Relaxed point defects in CaSb3S3Br5 (Pm)

Each is one defect in a periodic cell, named by the atoms that it adds and removes. Nearby atoms may have rearranged, and its site needn't be the most stable one. Unless it was free, the lattice is the bulk crystal's, which may come from another functional.

One Br vacancy (Br19Ca4S12Sb12, charge +1), relaxed in r2SCAN+rVV10:
47
Lattice="8.2879 -8.0021 0.0791 -8.2879 -8.0021 -0.0791 -0.0104 -8.0021 -9.9393" pbc="T T T"
Br -1.541 -19.998 -9.476
Br 6.749 -16.004 -9.395
Br -1.406 -15.941 -9.404
Br -1.405 -12.058 -9.403
Ca 1.566 -16.157 -8.596
Ca 1.566 -11.842 -8.596
Ca -6.968 -15.971 -8.425
Ca 1.317 -20.031 -8.347
Br -4.42 -17.959 -8.261
Br 3.869 -18.044 -8.181
Br -4.504 -13.998 -8.203
Br 3.791 -14.001 -8.137
Br 0.056 -17.881 -6.79
Br 0.056 -10.119 -6.791
Br -0.055 -5.998 -6.707
Sb -3.212 -16.029 -6.24
Sb -3.214 -11.985 -6.24
Sb 5.132 -15.993 -6.144
Sb 5.138 -12.02 -6.149
S -5.544 -11.979 -5.483
S 2.772 -15.958 -5.419
S 2.775 -12.05 -5.421
S 2.745 -8.026 -5.404
S -2.882 -14.005 -4.572
S -2.872 -9.991 -4.568
S 5.458 -14.003 -4.472
S 5.414 -10.016 -4.491
Sb -5.257 -9.972 -3.705
Sb 3.029 -10.042 -3.625
Sb 3.036 -6.007 -3.584
Sb 3.106 -14.01 -3.544
Br -0.041 -16.005 -3.376
Br -0.042 -11.996 -3.379
Br 0.033 -8.018 -3.33
Br 0.033 -3.979 -3.33
Br -4.101 -11.99 -2.004
Br -4.02 -7.997 -1.973
Br 4.266 -12.004 -1.895
Br 4.188 -8.012 -1.925
Sb -0.751 -10.021 -1.456
Sb -0.754 -1.977 -1.458
Sb -0.77 -14 -1.414
Sb -0.747 -5.998 -1.412
S 1.428 -10.125 -0.592
S 1.425 -1.871 -0.593
S 1.389 -14.002 -0.516
S 1.437 -5.997 -0.508

One Br vacancy (Br19Ca4S12Sb12, charge -1), relaxed in r2SCAN+rVV10:
47
Lattice="8.2879 -8.0021 0.0791 -8.2879 -8.0021 -0.0791 -0.0104 -8.0021 -9.9393" pbc="T T T"
Br -1.534 -19.956 -9.503
Br -1.535 -12.045 -9.5
Br 6.768 -16.004 -9.41
Ca 1.265 -19.953 -8.442
Ca 1.263 -12.054 -8.438
Ca 1.28 -8.001 -8.383
Ca 1.55 -16.003 -8.286
Br -4.419 -17.995 -8.221
Br -4.419 -14.018 -8.222
Br 3.86 -18.028 -8.134
Br 3.862 -13.984 -8.136
Br -0.073 -17.914 -6.837
Br -0.076 -14.094 -6.835
Br 0.008 -10.043 -6.715
Br 0.007 -5.958 -6.718
Sb -3.136 -16.006 -6.288
Sb -3.122 -11.99 -6.259
Sb 5.165 -12.021 -6.18
Sb -3.111 -8.002 -6.209
S -5.489 -11.98 -5.529
S 2.795 -8.003 -5.472
S 2.808 -16.006 -5.428
S 2.798 -12.031 -5.449
S -2.868 -14.009 -4.584
S -2.837 -10.014 -4.553
S 5.449 -13.994 -4.472
S 5.42 -10.001 -4.506
Sb -5.244 -10.043 -3.702
Sb 3.034 -10.016 -3.663
Sb 3.033 -5.994 -3.666
Sb 3.039 -13.972 -3.626
Br 0.043 -7.998 -3.466
Br 0.148 -12.17 -3.407
Br 0.148 -3.833 -3.405
Br 0.053 -16.004 -3.312
Br -4.115 -12.036 -2.014
Br -4.076 -8.005 -1.979
Br 4.212 -8.003 -1.984
Br 4.173 -11.973 -1.936
Sb -0.714 -13.898 -1.478
Sb -0.716 -2.105 -1.476
Sb -0.781 -9.523 -1.296
Sb -0.783 -6.477 -1.292
S 1.421 -13.989 -0.473
S 1.402 -9.873 -0.462
S 1.401 -6.129 -0.46
S 1.42 -2.015 -0.472

One S vacancy (Br20Ca4S11Sb12, charge +2), loosely relaxed in r2SCAN+rVV10:
47
Lattice="8.2879 -8.0021 0.0791 -8.2879 -8.0021 -0.0791 -0.0104 -8.0021 -9.9393" pbc="T T T"
Br -1.546 -20.034 -9.49
Br -1.293 -15.826 -9.549
Br -1.295 -12.177 -9.549
Br 6.742 -15.977 -9.412
Ca 1.236 -20.036 -8.357
Br 3.482 -14.002 -8.393
Ca 1.235 -7.968 -8.359
Br -4.286 -18.041 -8.2
Br -4.355 -14.003 -8.163
Br 4.003 -17.966 -8.119
Ca 1.36 -16.087 -8.143
Ca 1.359 -11.917 -8.146
Br -0.073 -18.054 -6.623
Br -0.06 -14.002 -6.645
Br -0.073 -9.951 -6.624
Br 0.016 -6 -6.643
Sb -3.044 -15.941 -6.3
Sb -3.045 -12.072 -6.302
Sb 5.193 -11.815 -6.26
Sb -3.09 -8.197 -6.335
S -5.451 -11.956 -5.59
S 2.832 -16.02 -5.477
S 2.829 -11.991 -5.479
S 2.836 -8.051 -5.512
S -2.845 -14.006 -4.569
S -2.812 -10.022 -4.569
S 5.393 -14.003 -4.507
S 5.473 -9.988 -4.493
Sb -5.221 -10.086 -3.812
Sb 2.954 -14.007 -3.745
Sb 3.064 -9.925 -3.735
Sb 3.04 -6.004 -3.715
Br 0.125 -16.026 -3.299
Br 0.122 -11.978 -3.298
Br -0.022 -7.877 -3.262
Br -0.018 -4.126 -3.263
Sb -1.809 -5.998 -2.206
Br -4.181 -12.079 -2.038
Br 4.106 -7.932 -1.961
Br 4.28 -12.104 -1.856
Br -4.008 -7.897 -1.933
Sb -0.658 -14.001 -1.491
Sb -0.674 -9.916 -1.274
Sb -0.671 -2.083 -1.277
S 1.458 -14.001 -0.455
S 1.503 -9.961 -0.384
S 1.504 -2.039 -0.384

One S vacancy (Br20Ca4S11Sb12, charge -2), loosely relaxed in r2SCAN+rVV10:
47
Lattice="8.2879 -8.0021 0.0791 -8.2879 -8.0021 -0.0791 -0.0104 -8.0021 -9.9393" pbc="T T T"
Br -1.596 -16.069 -9.468
Br -1.606 -12.001 -9.519
Br -1.506 -20 -9.384
Br 6.698 -16.051 -9.363
Ca 1.389 -20.036 -8.401
Ca 1.332 -12.05 -8.423
Br -4.618 -18.172 -8.332
Ca 1.344 -16.049 -8.348
Br -4.526 -14.052 -8.264
Br 3.775 -14.037 -8.261
Ca 1.359 -8.054 -8.287
Br 3.646 -17.943 -8.193
Br -0.057 -14.036 -6.801
Br 0.096 -18.113 -6.657
Br -0.078 -10.088 -6.728
Br -0.011 -6.004 -6.749
Sb -3.282 -15.856 -6.261
Sb 4.985 -15.92 -6.212
Sb 5.02 -11.885 -6.211
Sb -2.853 -11.821 -6.224
S 2.694 -12.026 -5.502
S 2.67 -8.01 -5.483
S 2.699 -15.976 -5.447
S -5.057 -12.48 -5.143
S -2.824 -9.886 -4.553
S 5.364 -13.969 -4.542
S 5.346 -9.973 -4.531
Sb -3.082 -13.778 -4.214
Sb 2.984 -13.94 -3.714
Sb 2.971 -9.764 -3.693
Sb -5.135 -10.219 -3.58
Br -0.155 -15.927 -3.367
Br 0.042 -12.054 -3.271
Br -0.036 -8.024 -3.326
Br -0.037 -4.014 -3.336
Br 4.143 -12.069 -1.955
Br -4.169 -8.016 -2.036
Br 4.103 -8.129 -1.92
Br -4.075 -11.699 -1.729
Sb -0.781 -6.017 -1.474
Sb -0.889 -2.028 -1.465
Sb -0.828 -9.993 -1.411
Sb -0.798 -14.019 -1.337
S 1.365 -14.086 -0.463
S 1.325 -10.004 -0.505
S 1.343 -6.034 -0.52
S 1.269 -1.99 -0.549

One S vacancy (Br20Ca4S11Sb12, charge -1, atomic moments summing to 0.6 μB), loosely relaxed in r2SCAN+rVV10:
47
Lattice="8.2879 -8.0021 0.0791 -8.2879 -8.0021 -0.0791 -0.0104 -8.0021 -9.9393" pbc="T T T"
Br -1.626 -12.008 -9.494
Br -1.476 -20.007 -9.373
Br -1.598 -16.065 -9.439
Br 6.63 -16.053 -9.44
Ca 1.366 -20.074 -8.386
Br -4.619 -18.238 -8.36
Ca 1.279 -12.042 -8.409
Br -4.544 -14.057 -8.263
Ca 1.324 -8.048 -8.347
Ca 1.293 -16.056 -8.25
Br 3.779 -14.044 -8.187
Br 3.706 -18.114 -8.056
Br -0.045 -6.043 -6.756
Br -0.075 -14.022 -6.718
Br -0.143 -10.078 -6.742
Br 0.089 -18.149 -6.611
Sb -3.306 -15.901 -6.327
Sb 5.012 -15.844 -6.169
Sb 5.029 -11.882 -6.245
Sb -2.853 -11.718 -6.214
S 2.625 -8.081 -5.632
S 2.685 -12.004 -5.489
S 2.717 -15.985 -5.415
S -4.996 -12.529 -5.084
S 5.332 -9.955 -4.563
S 5.361 -13.941 -4.513
S -2.801 -9.863 -4.531
Sb -3.071 -13.919 -4.197
Sb 2.918 -9.832 -3.875
Sb 2.983 -13.948 -3.654
Sb -5.107 -10.23 -3.535
Br -0.183 -15.928 -3.373
Br 0.063 -12.007 -3.269
Br 0.007 -8.019 -3.294
Br -0.013 -4.039 -3.329
Br 4.028 -7.676 -2.272
Br 4.137 -12.04 -1.97
Br -4.169 -8.021 -2.023
Br -3.985 -11.734 -1.748
Sb -0.803 -14.001 -1.351
Sb 7.396 -10.056 -1.425
Sb -0.731 -9.973 -1.369
Sb -0.761 -6.025 -1.429
S 1.258 -1.998 -0.567
S 1.366 -14.086 -0.5
S 1.422 -9.983 -0.441
S 1.352 -6.047 -0.439

One Ca vacancy (Br20Ca3S12Sb12, charge -2), loosely relaxed in r2SCAN+rVV10:
47
Lattice="8.2879 -8.0021 0.0791 -8.2879 -8.0021 -0.0791 -0.0104 -8.0021 -9.9393" pbc="T T T"
Br -1.53 -20.014 -9.498
Br -1.517 -16.005 -9.463
Br -1.531 -11.996 -9.497
Br 6.847 -16.003 -9.422
Ca 1.308 -20.146 -8.313
Ca 1.364 -16.004 -8.348
Ca 1.309 -11.861 -8.314
Br -4.379 -18.112 -8.176
Br -4.377 -13.906 -8.17
Br 3.857 -18.014 -8.128
Br 3.855 -14.003 -8.126
Br 0.017 -17.999 -6.728
Br 0.017 -14.008 -6.726
Br -0.264 -10.104 -6.659
Br -0.263 -5.901 -6.655
Sb -3.207 -16.011 -6.34
Sb -3.087 -11.98 -6.302
Sb 5.204 -12.024 -6.226
Sb -3.066 -8.006 -6.225
S -5.477 -12.003 -5.53
S 2.812 -12.01 -5.451
S 2.739 -8.005 -5.487
S 2.823 -16.006 -5.447
S -2.842 -14.038 -4.624
S 5.411 -14.025 -4.473
S -2.873 -9.985 -4.549
S 5.457 -9.977 -4.54
Sb -5.252 -10.01 -3.727
Sb 3.084 -9.992 -3.712
Sb 3.074 -6.016 -3.707
Sb 3.033 -14 -3.644
Br 0.081 -16.009 -3.379
Br 0.024 -11.908 -3.375
Br 0.02 -4.094 -3.374
Br 0.083 -8.004 -3.325
Br -4.051 -12.024 -2.046
Br 4.238 -11.986 -1.967
Br -4.118 -8.007 -1.995
Br 4.211 -8.006 -1.948
Sb -0.654 -14.041 -1.394
Sb -0.71 -10.029 -1.438
Sb -0.713 -5.976 -1.434
Sb -0.656 -1.965 -1.397
S 1.468 -13.966 -0.538
S 1.467 -2.038 -0.542
S 1.418 -10.032 -0.45
S 1.416 -5.974 -0.448

One Ca vacancy (Br20Ca3S12Sb12, charge -1, atomic moments summing to 0.6 μB), loosely relaxed in r2SCAN+rVV10:
47
Lattice="8.2879 -8.0021 0.0791 -8.2879 -8.0021 -0.0791 -0.0104 -8.0021 -9.9393" pbc="T T T"
Br -1.513 -20.039 -9.499
Br -1.501 -16.006 -9.466
Br -1.514 -11.972 -9.501
Br 7.005 -16.003 -9.421
Ca 1.386 -16.005 -8.335
Ca 1.327 -20.13 -8.244
Br -4.405 -18.117 -8.2
Br -4.402 -13.899 -8.195
Ca 1.326 -11.878 -8.246
Br 3.877 -17.999 -8.13
Br 3.876 -14.017 -8.128
Br 0.015 -17.987 -6.724
Br 0.015 -14.022 -6.724
Br -0.257 -10.104 -6.632
Br -0.257 -5.902 -6.632
Sb -3.229 -16.012 -6.346
Sb -3.093 -11.976 -6.319
Sb 5.195 -12.03 -6.24
Sb -3.054 -8.006 -6.225
S 2.825 -16.005 -5.464
S -5.477 -12.007 -5.528
S 2.727 -8.003 -5.486
S 2.811 -12.006 -5.448
S -2.844 -14.039 -4.638
S -2.851 -9.994 -4.558
S 5.453 -9.975 -4.555
S 5.432 -14.017 -4.481
Sb -5.225 -9.999 -3.756
Sb 3.059 -14.012 -3.673
Sb 3.091 -9.981 -3.707
Sb 3.083 -6.026 -3.702
Br 0.051 -16.006 -3.351
Br 0.014 -11.978 -3.343
Br 0.078 -8.006 -3.295
Br 0.011 -4.025 -3.342
Br -4.051 -12.009 -2.043
Br 4.234 -11.998 -1.963
Br -4.123 -8.006 -1.99
Br 4.232 -8.006 -1.919
Sb -0.764 -14.027 -1.451
Sb -0.766 -1.976 -1.453
Sb -0.718 -10.02 -1.415
Sb -0.721 -5.987 -1.416
S 1.442 -13.939 -0.594
S 1.44 -2.068 -0.6
S 1.419 -10.063 -0.44
S 1.416 -5.943 -0.439

One Sb vacancy (Br20Ca4S12Sb11, charge -3), loosely relaxed in r2SCAN+rVV10:
47
Lattice="8.2879 -8.0021 0.0791 -8.2879 -8.0021 -0.0791 -0.0104 -8.0021 -9.9393" pbc="T T T"
Br -1.483 -20.018 -9.534
Br -1.471 -15.986 -9.503
Br 6.808 -15.996 -9.456
Br -1.476 -12.023 -9.501
Ca -6.896 -16.07 -8.483
Ca 1.389 -19.941 -8.408
Br 3.862 -18.165 -8.261
Br -4.422 -17.848 -8.34
Ca 1.372 -16.014 -8.348
Ca 1.37 -11.997 -8.348
Br -4.288 -14.006 -8.159
Br 3.804 -14.007 -8.193
Br 0.122 -6.001 -6.854
Br -0.003 -18.012 -6.723
Br -0.011 -14.005 -6.749
Br -0.002 -9.998 -6.723
Sb -3.107 -16.047 -6.306
Sb -3.112 -11.966 -6.303
Sb 5.167 -15.877 -6.102
Sb 5.168 -12.134 -6.105
S 2.777 -16.038 -5.573
S -5.469 -12.001 -5.59
S 2.777 -11.974 -5.576
S 2.824 -8.007 -5.512
S -2.808 -14.006 -4.624
S -2.871 -9.938 -4.57
S 5.475 -14.004 -4.507
S 5.417 -10.072 -4.492
Sb -5.337 -9.921 -4.015
Sb 2.95 -10.089 -3.937
Sb 3.164 -6.003 -3.542
Br 0.099 -7.948 -3.373
Br 0.098 -4.055 -3.374
Br 0.094 -16.055 -3.313
Br 0.09 -11.956 -3.319
Sb 2.329 -14.003 -2.495
Br -4.067 -12.051 -2.055
Br -4.155 -7.951 -1.958
Br 4.222 -7.959 -1.974
Br 4.134 -12.054 -1.88
Sb -0.691 -6 -1.535
Sb -0.76 -10.208 -1.381
Sb 7.527 -9.802 -1.299
S 1.41 -9.978 -0.484
S 1.431 -6.004 -0.501
S 1.409 -2.024 -0.48
S 1.362 -14.005 -0.377

One interstitial Br atom (Br21Ca4S12Sb12, charge +1), relaxed in r2SCAN+rVV10:
49
Lattice="8.2879 -8.0021 0.0791 -8.2879 -8.0021 -0.0791 -0.0104 -8.0021 -9.9393" pbc="T T T"
Br -1.518 -19.993 -9.458
Br -1.457 -16.016 -9.534
Br -1.458 -11.984 -9.538
Br 6.77 -16.012 -9.383
Ca 1.611 -16.112 -8.721
Ca 1.609 -11.892 -8.711
Ca -6.902 -15.954 -8.52
Ca 1.388 -20.053 -8.443
Br -4.455 -17.99 -8.259
Br 3.831 -18.017 -8.18
Br -4.492 -14.002 -8.246
Br 3.767 -14.002 -8.119
Br 0.031 -18.061 -6.75
Br 0.021 -9.946 -6.76
Br -0.011 -5.998 -6.76
Br -0.113 -15.218 -6.546
Br -0.106 -12.801 -6.531
Sb -3.303 -16.002 -6.255
Sb -3.306 -12.003 -6.249
Sb -3.078 -8.023 -6.185
Sb 5.203 -11.984 -6.106
S 2.869 -16.011 -5.375
S -5.613 -11.979 -5.445
S 2.862 -11.998 -5.377
S 2.68 -8.023 -5.369
S -2.912 -14.003 -4.596
S -2.837 -10.047 -4.551
S 5.493 -14.003 -4.466
S 5.447 -9.957 -4.477
Sb -5.218 -9.981 -3.656
Sb 3.122 -14.003 -3.571
Sb 3.065 -10.031 -3.581
Sb 3.008 -6 -3.583
Br -0.014 -8.018 -3.361
Br -0.018 -3.983 -3.361
Br 0.029 -15.99 -3.276
Br 0.028 -12.015 -3.279
Br -4.08 -12.024 -1.971
Br -4.02 -7.993 -1.973
Br 4.267 -12.007 -1.893
Br 4.204 -7.982 -1.897
Sb -0.786 -10.032 -1.47
Sb -0.793 -5.997 -1.497
Sb -0.783 -1.97 -1.47
Sb -0.771 -14.001 -1.398
S 1.412 -10.113 -0.624
S 1.401 -5.998 -0.611
S 1.414 -1.889 -0.62
S 1.412 -14.004 -0.541

One interstitial Br atom (Br21Ca4S12Sb12, charge -1), loosely relaxed in r2SCAN+rVV10:
49
Lattice="8.2879 -8.0021 0.0791 -8.2879 -8.0021 -0.0791 -0.0104 -8.0021 -9.9393" pbc="T T T"
Br -1.646 -20.568 -9.62
Br -1.646 -15.43 -9.615
Br -1.539 -11.927 -9.576
Br 6.744 -16.067 -9.506
Ca -7.054 -16.018 -8.544
Ca 1.244 -11.98 -8.459
Ca 1.4 -20.095 -8.272
Ca 1.443 -15.911 -8.259
Br -4.574 -14.033 -8.265
Br 3.723 -13.952 -8.178
Br 4.032 -17.968 -8.054
Br 3.442 -9.983 -8.083
Br -1.553 -18.005 -7.968
Br -0.138 -9.999 -6.755
Br -0.026 -13.988 -6.715
Br -0.037 -6.013 -6.712
Sb -3.354 -16.017 -6.259
Br 0.82 -18.001 -6.193
Sb -2.97 -12.053 -6.2
Sb -2.962 -8.012 -6.22
Sb 4.959 -12.033 -6.148
S -5.345 -12.226 -5.576
S 2.959 -15.785 -5.483
S 2.641 -12.011 -5.327
S 2.629 -7.997 -5.321
S -2.915 -10.016 -4.618
S -2.786 -14.099 -4.524
S 5.333 -10 -4.51
S 5.51 -13.92 -4.434
Sb -5.502 -10.012 -4.16
Sb 2.952 -10.013 -3.612
Br 0.193 -16.075 -3.493
Sb 3.155 -14.038 -3.485
Sb 3.143 -5.973 -3.49
Br 0.191 -3.921 -3.493
Br -0.096 -11.809 -3.138
Br -0.104 -8.188 -3.132
Br -4.107 -11.935 -2.09
Br -4.105 -8.071 -2.089
Br 4.176 -11.946 -1.837
Br 4.176 -8.042 -1.849
Sb -0.696 -14.064 -1.616
Sb -0.695 -5.924 -1.609
Sb -0.732 -1.995 -1.565
Sb -0.959 -9.991 -0.853
S 1.427 -14.02 -0.565
S 1.427 -5.975 -0.559
S 1.386 -1.998 -0.583
S 1.307 -9.995 -0.208

One interstitial S atom (Br20Ca4S13Sb12, charge -2), relaxed in r2SCAN+rVV10:
49
Lattice="8.2879 -8.0021 0.0791 -8.2879 -8.0021 -0.0791 -0.0104 -8.0021 -9.9393" pbc="T T T"
Br -1.54 -12.007 -9.585
Br -1.622 -20.007 -9.511
Br -1.613 -15.81 -9.528
Br 6.666 -16.206 -9.441
Ca 1.334 -20.01 -8.617
Ca 1.495 -12.006 -8.394
Br -4.495 -17.92 -8.299
Ca 1.348 -15.944 -8.349
Br -4.646 -14.008 -8.281
Ca 1.344 -8.074 -8.343
Br 3.649 -18.012 -8.221
Br 3.789 -14.085 -8.215
Br -0.005 -18.002 -6.864
Br 0.002 -6.012 -6.855
Br 0.044 -13.912 -6.746
Br 0.044 -10.102 -6.74
Sb -3.248 -15.878 -6.476
Sb 5.03 -16.122 -6.39
Sb -3.216 -11.997 -6.318
S -5.554 -11.999 -5.602
Sb 5.693 -12.006 -5.579
S 2.754 -15.997 -5.464
S 3.136 -11.994 -5.536
S 2.763 -8.009 -5.463
S -2.88 -13.949 -4.68
S -2.883 -10.05 -4.676
S -2.67 -6.492 -4.698
S 5.628 -9.503 -4.623
Sb -5.271 -9.964 -3.822
Sb 3.028 -6.014 -3.722
Sb 3.414 -13.829 -3.584
Sb 3.405 -10.128 -3.635
Br 0.216 -4 -3.472
Br 0.079 -15.927 -3.373
Br 0.081 -8.085 -3.379
Br -0.015 -12.007 -3.275
S 5.203 -11.992 -3.109
Br -4.114 -12.008 -2.063
Br -4.124 -8.112 -1.978
Br 4.171 -7.876 -1.9
Sb -0.919 -14.049 -1.473
Sb -0.907 -9.959 -1.485
Sb -0.726 -6.002 -1.503
Sb -0.726 -1.996 -1.503
Br 3.406 -12.033 -0.955
S 1.165 -14.202 -0.498
S 1.178 -9.818 -0.508
S 1.4 -5.989 -0.542
S 1.398 -2.016 -0.538

One interstitial S atom (Br20Ca4S13Sb12, charge -1, atomic moments summing to 0.7 μB), loosely relaxed in r2SCAN+rVV10:
49
Lattice="8.2879 -8.0021 0.0791 -8.2879 -8.0021 -0.0791 -0.0104 -8.0021 -9.9393" pbc="T T T"
Br -1.616 -11.989 -9.657
Br -1.681 -19.948 -9.471
Br -1.598 -15.807 -9.537
Br 6.742 -16.102 -9.441
Ca 1.286 -19.946 -8.383
Ca 1.378 -15.908 -8.402
Ca 1.571 -11.996 -8.4
Br 3.714 -18.113 -8.345
Br -4.453 -17.864 -8.343
Br 3.822 -14.132 -8.254
Ca 1.414 -8.12 -8.258
Br -4.624 -14.046 -8.218
Br -0.028 -17.901 -6.797
Br 0.096 -13.895 -6.773
Br 0.008 -6.043 -6.789
Br 0.067 -10.129 -6.729
Sb 5.081 -16.157 -6.448
Sb -3.188 -15.896 -6.43
Sb -3.189 -12.008 -6.359
S 2.781 -16.064 -5.589
S -5.53 -11.993 -5.623
S 3.228 -11.945 -5.633
S 2.797 -8.043 -5.462
Sb 5.808 -11.981 -5.414
S -2.875 -13.942 -4.671
S -2.862 -10.067 -4.702
S -2.641 -6.52 -4.747
S 5.635 -9.492 -4.505
Sb -5.253 -9.965 -3.889
Sb 3.387 -13.916 -3.769
Sb 3.336 -10.116 -3.763
Sb 3.053 -6.025 -3.671
Br 0.164 -3.96 -3.492
Br 0.12 -8.094 -3.357
Br 0.106 -15.793 -3.301
Br -0.034 -12.028 -3.251
S 5.076 -12.059 -2.983
Br -4.132 -12.002 -2.08
Br -4.156 -8.063 -2.047
Br 4.137 -7.856 -1.885
Sb -1.014 -13.924 -1.515
Sb -0.738 -5.976 -1.533
Sb -0.728 -1.941 -1.482
Sb -0.881 -9.907 -1.428
Br 3.03 -12.543 -1.082
S 1.394 -5.927 -0.588
S 1.223 -9.869 -0.461
S 1.4 -2.004 -0.54
S 1.056 -14.103 -0.316

One interstitial Ca atom (Br20Ca5S12Sb12, charge +2), loosely relaxed in r2SCAN+rVV10:
49
Lattice="8.2879 -8.0021 0.0791 -8.2879 -8.0021 -0.0791 -0.0104 -8.0021 -9.9393" pbc="T T T"
Br -1.581 -19.991 -9.561
Br -1.582 -16.022 -9.559
Br -1.622 -11.911 -9.486
Br 6.668 -16.1 -9.41
Ca 1.176 -20.069 -8.293
Br -4.4 -18.005 -8.295
Ca 1.176 -15.943 -8.292
Ca 1.332 -11.985 -8.345
Ca 1.333 -8.022 -8.344
Br 3.819 -14.064 -8.155
Br -4.469 -13.947 -8.233
Br 3.553 -18.006 -7.789
Br -0.127 -18.007 -6.701
Br -0.117 -13.936 -6.69
Br -0.005 -10.004 -6.684
Br -0.117 -6.071 -6.69
Sb -3.13 -15.991 -6.388
Sb 5.158 -12.01 -6.311
Sb -3.067 -12.051 -6.191
Sb -3.065 -7.95 -6.198
S 2.772 -12.031 -5.606
S 2.772 -7.974 -5.603
S -5.488 -11.994 -5.528
S 2.803 -16.013 -5.447
S -2.885 -14.024 -4.601
S 5.381 -10.002 -4.63
S 5.4 -13.983 -4.525
S -2.82 -10.001 -4.526
Sb 2.947 -10.002 -4.026
Sb 2.98 -14.112 -3.752
Sb -5.306 -13.889 -3.831
Sb -5.194 -10.005 -3.699
Br 0.055 -16.006 -3.41
Br 0.055 -4.005 -3.409
Br 0.062 -12.033 -3.335
Br 0.062 -7.973 -3.333
Br 4.276 -12.113 -2.115
Br 4.272 -7.892 -2.116
Br -4.142 -12.061 -2.04
Br -4.144 -7.947 -2.044
Sb -0.555 -2.003 -1.608
Sb -0.636 -10.003 -1.486
Sb -0.764 -13.987 -1.441
Sb -0.766 -6.021 -1.438
S 1.355 -14.023 -0.457
S 1.354 -5.986 -0.457
S 1.491 -2.001 -0.517
S 1.484 -10.004 -0.39
Ca 4.503 -10.003 -0.399

One interstitial Sb atom (Br20Ca4S12Sb13, charge +5), loosely relaxed in r2SCAN+rVV10:
49
Lattice="8.2879 -8.0021 0.0791 -8.2879 -8.0021 -0.0791 -0.0104 -8.0021 -9.9393" pbc="T T T"
Br -1.568 -20.27 -9.631
Br 6.692 -16.236 -9.554
Br -1.64 -16.056 -9.507
Br -1.166 -12.226 -9.384
Ca -7.025 -16.003 -8.582
Ca 1.401 -20.146 -8.459
Br -4.159 -18.264 -8.325
Br -4.288 -13.938 -8.29
Br 3.737 -17.969 -8.185
Ca 1.641 -12.025 -8.238
Ca 1.062 -16.269 -8.141
Br 3.956 -13.988 -8.12
Sb 5.639 -12.218 -7.057
Br -0.196 -6.03 -6.836
Br -0.397 -18.276 -6.615
Br 0.183 -13.997 -6.614
Sb -3.129 -11.896 -6.462
Br 0.296 -10.087 -6.495
Sb -3.058 -8.117 -6.198
Sb -3.121 -15.829 -6.076
S 2.682 -7.787 -5.909
S -5.522 -11.856 -5.701
S 2.823 -16.041 -5.471
S 3.465 -11.706 -5.244
S -2.839 -13.786 -4.665
S -2.843 -10.062 -4.556
S 5.49 -14.132 -4.516
Sb 2.268 -9.67 -4.322
Sb -5.3 -13.675 -3.982
Sb 5.502 -11.206 -3.788
Sb 3.144 -14.19 -3.684
Sb -5.237 -9.965 -3.724
S 4.716 -8.853 -3.562
Br 0.08 -16.205 -3.435
Br 0.028 -12.081 -3.381
Br -0.13 -8.015 -3.323
Br 0.325 -4.324 -3.24
Br -4.198 -12.055 -2.081
Br -4.15 -8.026 -1.995
Sb -0.634 -14.207 -1.7
Br 4.288 -12.033 -1.669
Sb -0.816 -10.159 -1.466
Sb -0.924 -6.197 -1.485
Br 2.942 -7.381 -1.253
Sb -0.561 -2.165 -1.293
S 1.456 -14.095 -0.632
S 1.274 -10.129 -0.449
S 1.591 -2.066 -0.423
S 1.339 -6.215 -0.282

One interstitial Sb atom (Br20Ca4S12Sb13, charge +3), loosely relaxed in r2SCAN+rVV10:
49
Lattice="8.2879 -8.0021 0.0791 -8.2879 -8.0021 -0.0791 -0.0104 -8.0021 -9.9393" pbc="T T T"
Br -1.621 -20.004 -9.513
Br -1.439 -16.027 -9.463
Br 6.846 -15.98 -9.386
Br -1.362 -12.002 -9.426
Ca 1.436 -12.003 -8.366
Ca 1.447 -15.911 -8.258
Br -4.524 -14.019 -8.303
Ca 1.446 -8.094 -8.261
Br -4.347 -18.019 -8.244
Br 3.763 -17.985 -8.224
Br 3.94 -13.987 -8.161
Ca 1.261 -20.006 -8.096
Br -0.017 -17.905 -6.681
Br 0.025 -13.977 -6.689
Br 0.023 -10.03 -6.691
Br -0.017 -6.102 -6.681
Sb -3.032 -15.964 -6.358
Sb -3.032 -8.052 -6.358
Sb -3.175 -12.006 -6.339
Sb 5.247 -12.006 -6.328
S 2.848 -16.006 -5.541
S -5.522 -12.005 -5.546
S 2.904 -12.003 -5.518
S 2.847 -8.002 -5.543
S 5.592 -14.055 -4.612
S -2.892 -13.992 -4.649
S -2.892 -10.019 -4.649
S 5.592 -9.955 -4.61
Sb 3.232 -14.141 -3.902
Sb 3.229 -9.872 -3.908
Sb -5.254 -10.032 -3.745
Sb 3.034 -5.982 -3.663
Br -0.525 -12.003 -3.423
Br 0.016 -15.866 -3.285
Br 0.016 -8.14 -3.285
Br 0.089 -4.001 -3.341
Br -4.167 -12.005 -2.052
Br -4.069 -8.029 -2.058
Sb 1.895 -12.003 -1.987
Br 4.217 -7.974 -1.978
Br 4.563 -12.004 -1.726
Sb -1.124 -14.119 -1.459
Sb -1.123 -9.887 -1.456
Sb -0.641 -5.965 -1.421
Sb -0.639 -2.037 -1.421
S 1.198 -13.881 -0.518
S 1.199 -10.125 -0.515
S 1.505 -6.045 -0.5
S 1.507 -1.957 -0.5
